Relaxed structures from a DFT study of these cases:
- tetrakis(dimethylamido)hafnium adsorbed on a full inhibitor layer of butanethiol (bound by BuSH + OH* → C4H9S* + H2O; 3.1 per nm²) on amorphous Ta2O5 with 4.7 OH per nm²
- the reaction O-H* + Hf(NMe2)4 → O-Hf(NMe2)3* + HNMe2 (Hf(NMe2)4 = tetrakis(dimethylamido)hafnium) at a full inhibitor layer of butanethiol (bound by BuSH + OH* → C4H9S* + H2O; 3.1 per nm²) on amorphous Ta2O5 with 4.7 OH per nm²
- the reaction [C4H9S]* + Hf(NMe2)4 → NMe2* + [C4H9S]Hf(NMe2)3 (Hf(NMe2)4 = tetrakis(dimethylamido)hafnium) at a full inhibitor layer of butanethiol (bound by BuSH + OH* → C4H9S* + H2O; 3.1 per nm²) on amorphous Ta2O5 with 4.7 OH per nm²
- tetrakis(dimethylamido)hafnium adsorbed on a full inhibitor layer of butanethiol (bound by BuSH + OH* → C4H9S* + H2O; 3.1 per nm²), less one molecule per cell, on amorphous Ta2O5 with 4.7 OH per nm²
- the reaction O-H* + Hf(NMe2)4 → O-Hf(NMe2)3* + HNMe2 (Hf(NMe2)4 = tetrakis(dimethylamido)hafnium) at a full inhibitor layer of butanethiol (bound by BuSH + OH* → C4H9S* + H2O; 3.1 per nm²), less one molecule per cell, on amorphous Ta2O5 with 4.7 OH per nm²
- the reaction [C4H9S]* + Hf(NMe2)4 → NMe2* + [C4H9S]Hf(NMe2)3 (Hf(NMe2)4 = tetrakis(dimethylamido)hafnium) at a full inhibitor layer of butanethiol (bound by BuSH + OH* → C4H9S* + H2O; 3.1 per nm²), less one molecule per cell, on amorphous Ta2O5 with 4.7 OH per nm²

They can include metastable forms and reference structures, such as a clean host or a free molecule. Learned potentials proposed many of the starting structures, and made any amorphous part.

A slab (C24H68HfN4O62S4Ta24), relaxed in r2SCAN+rVV10 with the first 49 atoms held:
187
Lattice="11.1278 0 0 -0.443 11.4116 0 0 0 32.5" pbc="T T F"
H 3.724 9.519 6
H 2.882 7.387 6.176
O 2.842 9.295 6.318
O 2.924 6.495 6.567
H 0.595 9.244 6.573
H 1.854 0.684 7.546
O 0.745 9.534 7.479
H 6.773 5.905 7.679
O 9.882 7.999 7.74
O 7.698 6.181 7.752
O 4.599 10.291 7.785
O 2.536 0.328 8.125
O 4.84 5.154 8.054
Ta 2.679 9.712 8.248
Ta 3.183 6.081 8.387
O 7.596 0.341 8.471
O 9.711 10.951 8.577
H 5.228 4.593 8.747
O 1.61 5.16 8.701
O 10.525 2.332 8.774
O 10.202 5.142 8.752
Ta 9.133 6.652 8.841
O 3.209 7.957 8.753
Ta 5.841 0.005 9.033
O 1.934 2.64 8.963
Ta 10.502 9.309 9.037
O 4.866 1.625 9.154
Ta 9.224 1.087 9.33
Ta 0.371 3.85 9.551
O 7.918 2.576 9.663
O 1.227 9.525 9.707
Ta 3.028 1.444 9.814
O 8.508 8.423 9.819
O 3.427 10.754 9.916
O -0.254 7.551 10.129
O 3.652 5.793 10.381
O 8.093 5.995 10.474
O 5.946 4.169 10.618
O 5.814 10.594 10.649
Ta 7.89 4.029 10.814
O 9.86 3.814 10.904
O 9.649 0.663 11.041
O 5.704 8.032 10.97
O 10.435 9.963 11.014
O 1.763 1.004 11.234
O 3.557 2.826 11.165
O 1.224 3.877 11.188
Ta 7.494 7.897 11.373
O 2.809 8.551 11.393
Ta 4.326 4.609 11.558
Ta 0.804 8.428 11.556
Ta 4.366 9.515 11.551
Ta -0.218 11.402 12.228
O 1.311 6.797 12.481
O 7.639 9.399 12.508
O 3.788 11.167 12.489
O -0.067 2.03 12.6
O 7.985 3.462 12.571
Ta 1.927 2.74 12.704
O 10.21 8.05 12.686
O 1.01 9.984 12.711
O 2.892 4.622 12.935
O 5.354 5.51 12.913
Ta 9.958 3.559 13.041
O 9.911 5.391 13.013
O 7.663 6.8 13.013
O 4.828 8.943 13.292
O 3.593 2.295 13.573
O 9.716 10.985 13.667
O 1.641 0.884 13.773
O 0.774 3.942 13.867
Ta 3.502 0.402 14.039
Ta 1.725 5.816 14.073
Ta 9.613 7.013 14.076
Ta 8.144 10.18 14.206
O 7.499 0.313 14.303
Ta 6.47 5.897 14.376
O 2.924 7.247 14.573
O 9.301 3.21 14.812
O 0.126 6.624 14.909
O 8.649 8.458 14.941
O 3.046 10.116 14.988
Ta 4.142 8.564 15.059
O 6.336 4.215 15.22
O 8.329 5.712 15.23
O 4.958 0.892 15.267
O 5.576 7.143 15.368
O 6.018 9.747 15.493
H 3.299 2.728 15.694
H 1.552 2.881 15.921
Ta 6.605 0.503 16.047
Ta 8.053 3.872 16.103
S 2.744 4.966 16.195
C 2.526 3.154 16.331
H -0.184 4.765 16.276
H 6.322 9.254 16.268
O 7.338 2.18 16.595
H 10.746 2.26 16.593
S 8.513 10.849 16.688
H 3.191 0.606 17.063
H 7.814 8.567 17.092
C 10.574 4.848 17.299
H 1.475 0.83 17.362
H 10.1 5.831 17.406
H 10.273 8.621 17.472
S 3.624 8.837 17.471
C 10.35 2.476 17.591
N 9.624 3.76 17.619
C 2.473 1.076 17.746
C 2.692 2.587 17.727
C 8.26 9.349 17.713
O 5.494 11.285 17.696
H 4.868 10.519 17.789
H 9.687 1.656 17.857
H 4.877 4.489 18.028
H 0.319 4.804 17.954
H 3.704 2.785 18.083
S 7.141 5.228 18.09
H 0.048 2.507 18.305
C 9.567 8.824 18.285
H 2.013 3.081 18.432
H 5.388 7.478 18.434
H 3.813 6.685 18.484
H 7.564 9.63 18.508
H 5.94 3.187 18.595
C 5.701 4.247 18.702
C 4.328 7.633 18.654
H 9.345 7.858 18.759
H 10.573 10.65 18.83
H 7.956 1.51 18.91
C 2.664 0.478 19.132
H 2.165 10.802 19.101
C 10.207 9.741 19.32
H 0.963 8.678 19.351
H 3.645 0.751 19.534
H 1.904 0.841 19.829
Hf 9.027 4.24 19.772
H 7.304 7.092 19.843
H 4.645 10.208 19.825
H 1.681 4.964 19.93
C 7.798 1.433 19.986
H 0.293 6.059 19.962
H 9.441 10.061 20.036
H 6.737 1.183 20.13
C 5.374 4.586 20.148
C 4.12 8.133 20.082
C 0.212 9.043 20.057
H 3.469 3.574 20.19
H 4.971 5.598 20.197
H 3.055 8.333 20.242
H 5.992 9.175 20.262
H 8.388 0.579 20.354
N 10.953 4.066 20.453
C 0.739 5.191 20.454
C 4.93 9.366 20.46
H -0.167 8.184 20.617
N 8.148 2.665 20.668
H 6.291 4.59 20.746
H 4.809 2.602 20.754
H 1.374 2.677 20.832
C 4.387 3.613 20.781
C 7.769 7.051 20.826
H 4.383 7.324 20.773
H 0.711 9.711 20.762
N 8.636 5.898 20.959
H 8.324 7.99 20.984
H 10.858 2.08 21.134
C 0.378 2.957 21.202
H 1.004 5.494 21.48
H 6.963 7.034 21.579
C 4.739 9.756 21.918
C 7.83 2.59 22.08
H 3.689 9.982 22.124
H 6.765 2.367 22.236
C 4.053 4.003 22.214
H 3.59 4.993 22.248
H 5.327 10.64 22.175
H 0.5 3.209 22.27
C 9.239 5.947 22.284
H 9.828 6.867 22.423
H 9.9 5.096 22.457
H 8.405 1.794 22.576
H 8.054 3.532 22.583
H 5.041 8.947 22.588
H 3.359 3.297 22.671
H 4.955 4.039 22.831
H 8.468 5.945 23.07

A slab (C24H68HfN4O62S4Ta24), relaxed in r2SCAN+rVV10 with the first 49 atoms held:
187
Lattice="11.1278 0 0 -0.443 11.4116 0 0 0 32.5" pbc="T T F"
H 3.724 9.519 6
H 2.882 7.387 6.176
O 2.842 9.295 6.318
O 2.924 6.495 6.567
H 0.595 9.244 6.573
H 1.854 0.684 7.546
O 0.745 9.534 7.479
H 6.773 5.905 7.679
O 9.882 7.999 7.74
O 7.698 6.181 7.752
O 4.599 10.291 7.785
O 2.536 0.328 8.125
O 4.84 5.154 8.054
Ta 2.679 9.712 8.248
Ta 3.183 6.081 8.387
O 7.596 0.341 8.471
O 9.711 10.951 8.577
H 5.228 4.593 8.747
O 1.61 5.16 8.701
O 10.525 2.332 8.774
O 10.202 5.142 8.752
Ta 9.133 6.652 8.841
O 3.209 7.957 8.753
Ta 5.841 0.005 9.033
O 1.934 2.64 8.963
Ta 10.502 9.309 9.037
O 4.866 1.625 9.154
Ta 9.224 1.087 9.33
Ta 0.371 3.85 9.551
O 7.918 2.576 9.663
O 1.227 9.525 9.707
Ta 3.028 1.444 9.814
O 8.508 8.423 9.819
O 3.427 10.754 9.916
O -0.254 7.551 10.129
O 3.652 5.793 10.381
O 8.093 5.995 10.474
O 5.946 4.169 10.618
O 5.814 10.594 10.649
Ta 7.89 4.029 10.814
O 9.86 3.814 10.904
O 9.649 0.663 11.041
O 5.704 8.032 10.97
O 10.435 9.963 11.014
O 1.763 1.004 11.234
O 3.557 2.826 11.165
O 1.224 3.877 11.188
Ta 7.494 7.897 11.373
O 2.809 8.551 11.393
Ta 4.367 9.514 11.548
Ta 4.327 4.609 11.558
Ta 0.805 8.427 11.556
Ta -0.22 11.399 12.231
O 1.309 6.792 12.479
O 7.637 9.399 12.512
O 3.791 11.168 12.486
O -0.069 2.027 12.602
O 7.981 3.455 12.568
Ta 1.925 2.733 12.7
O 10.21 8.046 12.687
O 1.009 9.979 12.712
O 2.896 4.62 12.942
O 5.357 5.513 12.91
Ta 9.952 3.555 13.045
O 9.906 5.386 13.015
O 7.664 6.803 13.012
O 4.83 8.942 13.289
O 3.592 2.293 13.57
O 9.717 10.976 13.67
O 1.644 0.879 13.767
O 0.773 3.936 13.866
Ta 3.509 0.403 14.037
Ta 1.722 5.806 14.064
Ta 9.609 7.01 14.077
Ta 8.141 10.176 14.21
O 7.52 0.326 14.313
Ta 6.47 5.902 14.377
O 2.909 7.258 14.567
O 9.282 3.211 14.808
O 0.125 6.614 14.9
O 8.653 8.458 14.949
O 3.05 10.12 14.988
Ta 4.136 8.558 15.051
O 6.326 4.221 15.215
O 8.322 5.719 15.231
O 4.979 0.891 15.254
O 5.571 7.15 15.365
O 6.042 9.753 15.482
H 1.875 2.774 15.719
H 3.638 2.853 15.776
Ta 6.615 0.502 16.053
Ta 8.038 3.868 16.109
S 2.705 4.981 16.221
C 2.725 3.154 16.289
H 6.339 9.246 16.251
H 0.032 2.873 16.519
H 10.875 5.295 16.536
O 7.342 2.179 16.62
S 8.527 10.863 16.704
H 3.189 0.574 17.003
H 7.808 8.593 17.121
H 1.462 0.858 17.183
H 9.927 1.829 17.232
C 10.514 2.734 17.39
C 10.432 5.145 17.519
S 3.629 8.842 17.464
C 2.439 1.054 17.644
N 9.629 3.902 17.575
H 10.249 8.631 17.589
C 2.712 2.555 17.685
H 9.804 6.018 17.736
C 8.237 9.382 17.747
O 5.487 11.276 17.691
H 4.859 10.507 17.774
H 4.809 4.489 17.984
S 7.086 5.196 18.092
H 3.681 2.709 18.159
H 0.133 5.102 18.231
H 0.007 2.592 18.28
H 1.974 3.059 18.317
C 9.515 8.849 18.374
H 5.861 3.168 18.548
H 3.827 6.683 18.46
H 5.392 7.499 18.452
H 7.513 9.677 18.512
C 4.325 7.637 18.649
C 5.625 4.23 18.662
H 9.262 7.892 18.848
H 8.644 1.435 18.915
C 2.509 0.412 19.022
H 1.975 10.74 18.955
H 10.488 10.681 18.956
C 10.129 9.759 19.428
H 3.467 0.637 19.5
H 0.88 8.688 19.467
H 1.714 0.785 19.672
H 7.16 0.917 19.709
Hf 8.98 4.212 19.77
H 4.625 10.193 19.825
C 8.16 1.335 19.892
H 7.28 7.073 19.879
H 3.321 3.695 20.138
C 5.297 4.557 20.109
H 1.589 4.993 20.097
C 4.076 8.123 20.075
H 9.349 10.055 20.139
H 4.953 5.59 20.175
H 3.006 8.319 20.206
C 0.132 9.065 20.171
H 0.183 6.048 20.308
H 5.942 9.158 20.346
H 8.735 0.596 20.47
N 10.881 4 20.52
C 4.872 9.357 20.483
H 4.585 2.594 20.636
N 8.095 2.607 20.587
C 4.246 3.634 20.716
H 6.208 4.499 20.711
C 0.652 5.127 20.663
H -0.25 8.212 20.74
H 1.302 2.587 20.802
H 4.322 7.309 20.767
C 7.689 6.978 20.883
H 0.636 9.737 20.868
H 10.784 1.955 20.998
N 8.51 5.793 21.012
H 8.263 7.892 21.112
C 0.294 2.827 21.169
H 6.842 6.954 21.59
H 0.93 5.285 21.717
H 6.51 2.039 21.86
C 7.524 2.461 21.908
C 4.602 9.762 21.926
H 3.545 10.004 22.068
C 3.962 3.985 22.17
H 5.186 10.64 22.21
H 0.382 2.972 22.26
H 3.6 5.014 22.256
H 7.466 3.426 22.414
C 9.031 5.743 22.372
H 8.131 1.783 22.529
H 9.64 4.852 22.533
H 3.202 3.33 22.6
H 9.651 6.625 22.599
H 4.853 8.955 22.619
H 4.866 3.9 22.778
H 8.21 5.733 23.106

A slab (C16H44O62S4Ta24), relaxed in r2SCAN+rVV10 with the first 49 atoms held:
150
Lattice="11.1278 0 0 -0.443 11.4116 0 0 0 30" pbc="T T F"
H 3.724 9.519 6
H 2.882 7.387 6.176
O 2.842 9.295 6.318
O 2.924 6.495 6.567
H 0.595 9.244 6.573
H 1.854 0.684 7.546
O 0.745 9.534 7.479
H 6.773 5.905 7.679
O 9.882 7.999 7.74
O 7.698 6.181 7.752
O 4.599 10.291 7.785
O 2.536 0.328 8.125
O 4.84 5.154 8.054
Ta 2.679 9.712 8.248
Ta 3.183 6.081 8.387
O 7.596 0.341 8.471
O 9.711 10.951 8.577
H 5.228 4.593 8.747
O 1.61 5.16 8.701
O 10.525 2.332 8.774
O 10.202 5.142 8.752
Ta 9.133 6.652 8.841
O 3.209 7.957 8.753
Ta 5.841 0.005 9.033
O 1.934 2.64 8.963
Ta 10.502 9.309 9.037
O 4.866 1.625 9.154
Ta 9.224 1.087 9.33
Ta 0.371 3.85 9.551
O 7.918 2.576 9.663
O 1.227 9.525 9.707
Ta 3.028 1.444 9.814
O 8.508 8.423 9.819
O 3.427 10.754 9.916
O -0.254 7.551 10.129
O 3.652 5.793 10.381
O 8.093 5.995 10.474
O 5.946 4.169 10.618
O 5.814 10.594 10.649
Ta 7.89 4.029 10.814
O 9.86 3.814 10.904
O 9.649 0.663 11.041
O 5.704 8.032 10.97
O 10.435 9.963 11.014
O 1.763 1.004 11.234
O 3.557 2.826 11.165
O 1.224 3.877 11.188
Ta 7.494 7.897 11.373
O 2.809 8.551 11.393
Ta 4.314 4.61 11.555
Ta 0.803 8.424 11.564
Ta 4.367 9.514 11.561
Ta -0.223 11.393 12.235
O 1.307 6.814 12.512
O 7.64 9.389 12.511
O 3.779 11.157 12.526
O -0.039 2.022 12.578
O 7.996 3.512 12.588
Ta 1.953 2.718 12.713
O 10.215 8.058 12.704
O 1.011 9.979 12.719
O 2.905 4.608 12.944
O 5.361 5.524 12.877
Ta 10.01 3.571 12.986
O 9.958 5.401 13.022
O 7.702 6.795 12.992
O 4.844 8.945 13.297
O 3.589 2.272 13.643
O 9.684 10.987 13.637
O 1.638 0.868 13.788
O 0.782 3.925 13.847
Ta 3.495 0.377 14.083
Ta 1.697 5.796 14.103
Ta 9.621 7.025 14.095
Ta 8.118 10.181 14.22
O 7.445 0.295 14.302
Ta 6.498 5.897 14.312
O 2.997 7.16 14.571
O 9.37 3.087 14.758
O 0.112 6.621 14.945
O 8.648 8.463 14.968
O 3.036 10.062 15.048
Ta 4.145 8.535 15.059
O 6.303 4.238 15.229
O 8.331 5.66 15.169
O 4.926 0.819 15.348
O 5.655 7.164 15.28
O 6.11 9.723 15.496
Ta 8.041 3.765 15.888
Ta 6.603 0.443 16.087
H 0.843 3.217 16.051
S 2.52 4.965 16.247
H 6.385 9.177 16.247
H 3.047 2.1 16.484
O 7.306 2.149 16.552
S 8.628 11.034 16.61
C 1.516 3.555 16.841
H 10.452 8.758 16.968
H 0.929 0.863 17.115
C 2.409 2.422 17.315
H 4.887 6.242 17.284
H 8.009 8.819 17.366
S 3.982 8.461 17.52
H 2.688 11.138 17.468
H 0.9 3.936 17.661
C 8.65 9.615 17.758
O 5.608 11.175 17.755
C 1.63 1.235 17.873
S 8.855 4.542 17.948
C 10.061 9.079 17.939
H 0.582 6.818 17.962
H 5.129 10.342 17.958
H 3.102 2.794 18.079
C 4.839 6.945 18.112
C 2.566 0.119 18.316
H 9.565 2.248 18.301
H 10.715 9.886 18.284
H 5.859 7.215 18.4
H 9.328 7.186 18.637
H 1.018 1.571 18.719
H 4.828 4.356 18.747
H 8.226 9.968 18.7
H 1.588 10.691 18.762
C 9.114 3.005 18.944
C 0.327 7.221 18.947
C 10.098 7.911 18.92
H 3.291 0.483 19.049
H 3.06 6.121 18.953
H 1.123 7.915 19.229
H 8.129 2.65 19.253
C 4.093 6.301 19.266
C 4.741 4.973 19.65
H 0.336 6.393 19.661
H 10.984 3.653 19.782
H 9.832 8.268 19.922
H 5.765 5.147 20.001
C 10.005 3.312 20.136
H 4.058 6.974 20.129
H 2.928 4.021 20.354
H 9.254 5.275 20.58
H 10.18 2.364 20.661
C 3.944 4.223 20.708
H 4.406 3.266 20.958
C 9.432 4.333 21.109
H 8.453 3.988 21.462
H 3.86 4.807 21.628
H 0.208 4.93 21.952
C 10.358 4.58 22.292
H 10.517 3.665 22.867
H 9.952 5.334 22.968

A slab (C24H68HfN4O62S4Ta24), relaxed in r2SCAN+rVV10 with the first 49 atoms held:
187
Lattice="11.1278 0 0 -0.443 11.4116 0 0 0 32.5" pbc="T T F"
H 3.724 9.519 6
H 2.882 7.387 6.176
O 2.842 9.295 6.318
O 2.924 6.495 6.567
H 0.595 9.244 6.573
H 1.854 0.684 7.546
O 0.745 9.534 7.479
H 6.773 5.905 7.679
O 9.882 7.999 7.74
O 7.698 6.181 7.752
O 4.599 10.291 7.785
O 2.536 0.328 8.125
O 4.84 5.154 8.054
Ta 2.679 9.712 8.248
Ta 3.183 6.081 8.387
O 7.596 0.341 8.471
O 9.711 10.951 8.577
H 5.228 4.593 8.747
O 1.61 5.16 8.701
O 10.525 2.332 8.774
O 10.202 5.142 8.752
Ta 9.133 6.652 8.841
O 3.209 7.957 8.753
Ta 5.841 0.005 9.033
O 1.934 2.64 8.963
Ta 10.502 9.309 9.037
O 4.866 1.625 9.154
Ta 9.224 1.087 9.33
Ta 0.371 3.85 9.551
O 7.918 2.576 9.663
O 1.227 9.525 9.707
Ta 3.028 1.444 9.814
O 8.508 8.423 9.819
O 3.427 10.754 9.916
O -0.254 7.551 10.129
O 3.652 5.793 10.381
O 8.093 5.995 10.474
O 5.946 4.169 10.618
O 5.814 10.594 10.649
Ta 7.89 4.029 10.814
O 9.86 3.814 10.904
O 9.649 0.663 11.041
O 5.704 8.032 10.97
O 10.435 9.963 11.014
O 1.763 1.004 11.234
O 3.557 2.826 11.165
O 1.224 3.877 11.188
Ta 7.494 7.897 11.373
O 2.809 8.551 11.393
Ta 4.32 4.618 11.558
Ta 0.8 8.419 11.559
Ta 4.376 9.515 11.597
Ta -0.214 11.396 12.227
O 1.267 6.794 12.479
O 7.689 9.407 12.472
O -0.034 2.022 12.558
O 7.998 3.475 12.578
O 3.798 11.157 12.559
Ta 1.964 2.707 12.698
O 10.196 8.063 12.704
O 0.983 9.966 12.729
O 2.903 4.588 12.947
O 5.33 5.566 12.877
Ta 10.017 3.557 12.977
O 9.938 5.399 12.965
O 7.659 6.783 12.976
O 4.879 8.965 13.356
O 3.59 2.259 13.644
O 9.694 11.113 13.69
O 1.639 0.85 13.753
O 0.768 3.912 13.826
Ta 3.483 0.373 14.115
Ta 1.666 5.77 14.071
Ta 9.6 6.975 14.053
Ta 8.19 10.156 14.192
Ta 6.459 5.929 14.329
O 3.003 7.091 14.456
O 6.764 11.298 14.451
O 9.394 3.129 14.75
O 0.081 6.59 14.925
O 8.545 8.407 14.866
O 2.905 9.999 14.956
O 6.239 4.199 15.139
O 8.287 5.634 15.137
Ta 4.048 8.504 15.066
O 5.61 7.174 15.33
O 4.77 0.799 15.527
H 0.945 2.238 15.58
Ta 7.942 3.694 15.817
H 0.25 11.132 16.123
O 5.471 9.741 16.167
Ta 6.413 0.297 16.311
O 7.396 1.992 16.343
S 2.419 4.986 16.26
H 2.437 2.17 16.5
C 1.364 2.388 16.573
H 0.179 4.202 16.726
S 8.406 10.636 16.775
H 7.527 8.418 16.946
H 10.35 8.626 16.874
C 1.18 3.843 16.979
H 5.072 9.481 17.032
H 1.739 11.244 17.07
C 0.651 11.368 17.111
H 9.419 7.169 17.154
C 0.731 1.377 17.523
H 10.767 1.498 17.529
S 3.411 8.217 17.461
C 9.612 8.174 17.542
C 8.289 8.952 17.509
H 3.778 2.987 17.659
H 4.543 6.104 17.727
H 5.524 2.822 17.807
H 0.267 10.623 17.811
S 8.417 4.604 17.941
O 6.047 0.281 18.129
H 1.298 3.956 18.062
H 5.63 7.455 18.057
C 4.62 7.071 18.227
H 1.038 7.345 18.28
C 4.62 3.091 18.352
H 1.075 1.564 18.548
H 7.926 9.069 18.53
H 4.684 4.159 18.601
H -0.097 6.048 18.629
H 8.148 2.341 18.734
C 10.212 8.024 18.936
C 0.239 7.035 18.956
H 2.591 11.044 19.107
C 8.129 3.315 19.224
H 6.944 10.398 19.248
H 10.549 9 19.306
N 4.461 2.274 19.533
H 7.122 3.488 19.613
H 9.425 7.686 19.623
H 8.961 0.626 19.671
H 2.394 2.674 19.748
C 4.342 6.956 19.717
H 10.153 3.166 19.938
H 3.394 6.427 19.87
H 0.665 6.936 19.958
H 2.266 9.546 19.97
H 5.549 5.219 20.128
H 4.197 7.963 20.131
H 9.179 10.467 20.147
C 2.498 10.611 20.105
Hf 5.556 0.675 20.152
H 6.42 6.723 20.226
N 7.06 10.627 20.235
C 3.329 2.711 20.325
C 9.161 3.416 20.335
H 9.498 5.537 20.293
C 8.406 11.209 20.368
C 5.463 6.253 20.476
H 1.639 11.09 20.604
H 3.451 3.751 20.67
H 7.701 8.643 20.684
H 5.953 8.956 20.864
N 3.72 10.804 20.866
C 9.21 4.774 21.022
C 6.948 9.374 20.999
H 8.907 2.647 21.075
H 3.202 2.081 21.211
H 8.986 0.163 21.385
H 5.622 3.523 21.421
H 8.204 5.039 21.365
N 6.333 1.594 21.846
H 0.067 4.538 21.855
C 5.242 6.278 21.983
H 7.101 9.568 22.06
C 6.1 2.973 22.226
C 10.185 4.791 22.189
H 3.427 9.164 22.164
C 3.616 10.248 22.195
H 4.32 5.755 22.252
H 5.153 7.304 22.348
H 7.044 3.483 22.479
H 6.063 5.801 22.522
H 10.228 5.774 22.662
H 4.534 10.412 22.764
H 2.789 10.703 22.762
H 6.736 11.295 22.753
C 7.009 0.94 22.946
H 9.897 4.064 22.953
H 5.458 3.046 23.119
H 7.988 1.403 23.164
H 6.42 1.01 23.874

A slab (C22H61HfN3O62S4Ta24), relaxed in r2SCAN+rVV10 with the first 49 atoms held:
177
Lattice="11.1278 0 0 -0.443 11.4116 0 0 0 32.5" pbc="T T F"
H 3.724 9.519 6
H 2.882 7.387 6.176
O 2.842 9.295 6.318
O 2.924 6.495 6.567
H 0.595 9.244 6.573
H 1.854 0.684 7.546
O 0.745 9.534 7.479
H 6.773 5.905 7.679
O 9.882 7.999 7.74
O 7.698 6.181 7.752
O 4.599 10.291 7.785
O 2.536 0.328 8.125
O 4.84 5.154 8.054
Ta 2.679 9.712 8.248
Ta 3.183 6.081 8.387
O 7.596 0.341 8.471
O 9.711 10.951 8.577
H 5.228 4.593 8.747
O 1.61 5.16 8.701
O 10.525 2.332 8.774
O 10.202 5.142 8.752
Ta 9.133 6.652 8.841
O 3.209 7.957 8.753
Ta 5.841 0.005 9.033
O 1.934 2.64 8.963
Ta 10.502 9.309 9.037
O 4.866 1.625 9.154
Ta 9.224 1.087 9.33
Ta 0.371 3.85 9.551
O 7.918 2.576 9.663
O 1.227 9.525 9.707
Ta 3.028 1.444 9.814
O 8.508 8.423 9.819
O 3.427 10.754 9.916
O -0.254 7.551 10.129
O 3.652 5.793 10.381
O 8.093 5.995 10.474
O 5.946 4.169 10.618
O 5.814 10.594 10.649
Ta 7.89 4.029 10.814
O 9.86 3.814 10.904
O 9.649 0.663 11.041
O 5.704 8.032 10.97
O 10.435 9.963 11.014
O 1.763 1.004 11.234
O 3.557 2.826 11.165
O 1.224 3.877 11.188
Ta 7.494 7.897 11.373
O 2.809 8.551 11.393
Ta 4.318 4.614 11.558
Ta 0.803 8.42 11.559
Ta 4.377 9.511 11.594
Ta -0.209 11.402 12.216
O -0.042 2.027 12.549
O 1.266 6.791 12.474
O 7.692 9.399 12.484
O 3.785 11.165 12.533
O 7.999 3.484 12.58
Ta 1.953 2.718 12.701
O 10.204 8.07 12.716
O 0.996 9.977 12.719
O 2.898 4.595 12.942
O 5.34 5.539 12.889
Ta 10.016 3.562 12.978
O 9.941 5.402 12.984
O 7.663 6.794 12.989
O 4.872 8.974 13.347
O 3.578 2.262 13.634
O 9.715 11.093 13.688
O 1.617 0.864 13.754
O 0.772 3.906 13.847
Ta 3.463 0.368 14.083
Ta 1.681 5.785 14.075
Ta 9.608 6.989 14.07
Ta 8.208 10.161 14.196
Ta 6.459 5.928 14.339
O 3.006 7.11 14.436
O 6.816 11.383 14.377
O 9.382 3.103 14.747
O 0.093 6.598 14.933
O 8.575 8.423 14.908
O 2.909 10.016 14.954
Ta 4.05 8.521 15.08
O 6.261 4.228 15.2
O 8.297 5.648 15.152
O 5.593 7.162 15.338
O 4.795 0.814 15.447
H 1.907 2.138 15.772
Ta 7.987 3.723 15.843
O 5.586 9.733 16.002
H 0.52 11.142 16.061
Ta 6.449 0.34 16.19
S 2.49 5.02 16.256
O 7.357 2.042 16.39
H 0.337 3.913 16.374
S 8.42 10.744 16.737
C 1.79 2.387 16.83
C 1.283 3.815 16.909
H 5.41 9.441 16.914
H 7.484 8.563 17.039
H 10.278 8.696 17.035
H 10.954 1.554 17.148
C 0.805 11.356 17.095
H 1.886 11.202 17.18
H 2.787 2.311 17.281
S 3.398 8.318 17.445
C 0.856 1.367 17.473
H 9.328 7.298 17.475
C 8.225 9.134 17.596
H 5.164 6.674 17.673
C 9.527 8.34 17.746
H 0.32 10.609 17.726
H 1.097 4.109 17.947
S 8.665 4.573 17.931
O 5.966 0.121 17.99
H 4.444 3.768 17.979
H 5.951 2.928 18.344
C 4.45 7.129 18.362
H 9.211 2.283 18.526
H 0.87 1.497 18.563
H 1.003 7.838 18.601
H 7.81 9.37 18.578
H 3.787 6.335 18.714
C 5.079 3.411 18.803
H -0.014 6.461 18.994
C 8.901 3.161 19.092
H 5.733 8.67 19.138
C 10.101 8.366 19.157
H 5.451 4.288 19.349
C 0.216 7.494 19.274
H 2.275 11.164 19.266
H 10.333 9.4 19.446
H 2.49 3.404 19.514
C 5.152 7.821 19.521
H 7.933 2.949 19.553
H 6.83 6.475 19.63
N 4.38 2.482 19.681
H 10.894 3.74 19.653
Hf 5.317 0.707 19.801
H 9.332 8.019 19.858
H 2.195 9.589 20.044
C 9.935 3.54 20.142
H 7.404 10.756 20.087
H 4.402 8.258 20.189
C 2.349 10.659 20.236
C 3.2 3.06 20.279
C 6.078 6.899 20.307
H 0.612 7.49 20.293
H 9.41 5.612 20.37
H 8.954 0.582 20.679
H 5.502 6.051 20.695
H 10.094 2.661 20.78
C 8.016 0.052 20.906
H 2.695 2.326 20.911
H 3.45 3.933 20.901
N 3.631 10.929 20.859
H 1.515 11.022 20.857
N 6.897 0.965 21.034
C 9.547 4.732 21.007
H 7.341 8.472 21.099
H 8.573 4.542 21.474
C 6.762 7.619 21.461
H 0.438 5.219 21.61
H 7.734 10.878 21.822
H 8.013 2.459 22.03
H 7.446 6.96 21.999
C 7.073 1.898 22.124
H 6.25 2.616 22.148
C 10.593 5.029 22.071
H 3.628 9.225 22.109
H 6.028 8.001 22.175
C 3.748 10.318 22.161
H 4.725 10.532 22.596
H 10.328 5.907 22.662
H 10.71 4.185 22.755
H 2.975 10.691 22.849
H 7.104 1.381 23.094
